Relaxed structures from a DFT study of atomic Br adsorbed on Mo(111)

They can include metastable forms and reference structures, such as a clean host or a free molecule. Learned potentials proposed many of the starting structures, and made any amorphous part.

A slab (BrMo84), relaxed in rev-vdW-DF2 with the first 42 atoms held:
85
Lattice="11.7814 0 0 -5.8907 10.203 0 0 0 25" pbc="T T F"
Mo 9.257 0.486 6
Mo 1.683 1.943 6
Mo 5.891 3.401 6
Mo -1.683 4.859 6
Mo 2.525 6.316 6
Mo 6.732 7.774 6
Mo -0.841 9.231 6
Mo 6.732 0.972 6.909
Mo -0.841 2.429 6.909
Mo 3.366 3.887 6.909
Mo 7.574 5.344 6.909
Mo 0 6.802 6.909
Mo 4.208 8.26 6.909
Mo -3.366 9.717 6.909
Mo 0 0 7.818
Mo 4.208 1.458 7.818
Mo 8.415 2.915 7.818
Mo 0.842 4.373 7.818
Mo 5.049 5.83 7.818
Mo -2.525 7.288 7.818
Mo 1.683 8.745 7.818
Mo 9.257 0.486 8.727
Mo 1.683 1.943 8.727
Mo 5.891 3.401 8.727
Mo -1.683 4.859 8.727
Mo 2.525 6.316 8.727
Mo 6.732 7.774 8.727
Mo -0.841 9.231 8.727
Mo 6.732 0.972 9.636
Mo -0.841 2.429 9.636
Mo 3.366 3.887 9.636
Mo 7.574 5.344 9.636
Mo 0 6.802 9.636
Mo 4.208 8.26 9.636
Mo -3.366 9.717 9.636
Mo 0 0 10.545
Mo 4.208 1.458 10.545
Mo 8.415 2.915 10.545
Mo 0.842 4.373 10.545
Mo 5.049 5.83 10.545
Mo -2.525 7.288 10.545
Mo 1.683 8.745 10.545
Mo 9.259 0.486 11.468
Mo 1.682 1.946 11.467
Mo 5.891 3.399 11.465
Mo -1.685 4.858 11.468
Mo 2.524 6.317 11.463
Mo 6.732 7.776 11.465
Mo -0.841 9.232 11.468
Mo 6.734 0.96 12.406
Mo -0.838 2.43 12.408
Mo 3.362 3.878 12.393
Mo 7.573 5.34 12.399
Mo -0.01 6.798 12.355
Mo 4.204 8.262 12.394
Mo -3.368 9.712 12.4
Mo 11.776 0.003 13.295
Mo 4.206 1.462 13.296
Mo 8.411 2.905 13.298
Mo 0.831 4.383 13.3
Mo 5.051 5.827 13.29
Mo -2.524 7.285 13.298
Mo 1.67 8.735 13.301
Mo 2.521 6.311 14.209
Mo 9.238 0.476 14.29
Mo 1.671 1.955 14.29
Mo 5.887 3.397 14.283
Mo -1.685 4.855 14.271
Mo 6.735 7.773 14.285
Mo -0.845 9.225 14.269
Mo 6.729 0.944 15.039
Mo -0.835 2.442 15.038
Mo 3.346 3.9 15.022
Mo 7.574 5.336 15.024
Mo -0.023 6.8 15.032
Mo 4.186 8.248 15.017
Mo -3.364 9.719 15.024
Mo 4.197 1.457 15.741
Mo 8.406 2.904 15.744
Mo 5.047 5.829 15.738
Mo 5.879 10.2 15.739
Mo 0.869 4.393 15.796
Mo -2.594 7.295 15.761
Mo 1.698 8.711 15.793
Br 0.678 6.669 17.559

A slab (BrMo84), relaxed in rev-vdW-DF2 with the first 42 atoms held:
85
Lattice="11.7814 0 0 -5.8907 10.203 0 0 0 25" pbc="T T F"
Mo 9.257 0.486 6
Mo 1.683 1.943 6
Mo 5.891 3.401 6
Mo -1.683 4.859 6
Mo 2.525 6.316 6
Mo 6.732 7.774 6
Mo -0.841 9.231 6
Mo 6.732 0.972 6.909
Mo -0.841 2.429 6.909
Mo 3.366 3.887 6.909
Mo 7.574 5.344 6.909
Mo 0 6.802 6.909
Mo 4.208 8.26 6.909
Mo -3.366 9.717 6.909
Mo 0 0 7.818
Mo 4.208 1.458 7.818
Mo 8.415 2.915 7.818
Mo 0.842 4.373 7.818
Mo 5.049 5.83 7.818
Mo -2.525 7.288 7.818
Mo 1.683 8.745 7.818
Mo 9.257 0.486 8.727
Mo 1.683 1.943 8.727
Mo 5.891 3.401 8.727
Mo -1.683 4.859 8.727
Mo 2.525 6.316 8.727
Mo 6.732 7.774 8.727
Mo -0.841 9.231 8.727
Mo 6.732 0.972 9.636
Mo -0.841 2.429 9.636
Mo 3.366 3.887 9.636
Mo 7.574 5.344 9.636
Mo 0 6.802 9.636
Mo 4.208 8.26 9.636
Mo -3.366 9.717 9.636
Mo 0 0 10.545
Mo 4.208 1.458 10.545
Mo 8.415 2.915 10.545
Mo 0.842 4.373 10.545
Mo 5.049 5.83 10.545
Mo -2.525 7.288 10.545
Mo 1.683 8.745 10.545
Mo 9.256 0.487 11.467
Mo 1.675 1.945 11.462
Mo 5.897 3.407 11.462
Mo -1.683 4.859 11.466
Mo 2.525 6.316 11.468
Mo 6.734 7.776 11.468
Mo -0.837 9.225 11.463
Mo 6.728 0.967 12.4
Mo -0.844 2.426 12.403
Mo 3.365 3.879 12.4
Mo 7.574 5.341 12.404
Mo -0.002 6.796 12.405
Mo 4.206 8.255 12.406
Mo -3.365 9.714 12.401
Mo 4.204 1.456 13.218
Mo 8.41 2.911 13.293
Mo 0.842 4.371 13.293
Mo 5.039 5.827 13.292
Mo -2.532 7.291 13.292
Mo 1.679 8.749 13.292
Mo 5.891 10.2 13.293
Mo 9.26 0.484 14.293
Mo 1.705 1.935 14.27
Mo 5.867 3.376 14.266
Mo -1.69 4.856 14.294
Mo 2.514 6.32 14.295
Mo 6.719 7.765 14.294
Mo -0.857 9.255 14.272
Mo 6.7 0.975 15.025
Mo -0.837 2.427 15.02
Mo 3.369 3.855 15.025
Mo 7.561 5.332 15.018
Mo -0.011 6.807 15.02
Mo 4.201 8.257 15.029
Mo -3.353 9.734 15.028
Mo 8.41 2.913 15.74
Mo 0.828 4.37 15.739
Mo 5.04 5.826 15.738
Mo -2.534 7.279 15.738
Mo 1.675 8.742 15.739
Mo 5.88 10.199 15.741
Mo 4.196 1.451 15.87
Br 4.193 1.457 18.315
